Relaxed surfaces of Ta2MoHg (P4/nmm)

Miller indices refer to the conventional cell with roughly a = 3.3 Å, c = 13.3 Å. A slab's termination, or an adsorbate's site, needn't be the most stable one. Unless it was free, the lattice is the bulk crystal's, which may come from another functional.

A (001) slab (2 Hg, 2 Mo and 4 Ta atoms), relaxed in PBEsol:
8
Lattice="3.2897 0 0 0 3.2897 0 0 0 26.1292" pbc="T T F"
Hg 2.467 2.467 7.458
Mo 0.822 0.822 9.197
Ta 2.467 2.467 10.607
Ta 0.822 0.822 12.212
Ta 2.467 2.467 13.917
Ta 0.822 0.822 15.523
Mo 2.467 2.467 16.932
Hg 0.822 0.822 18.671
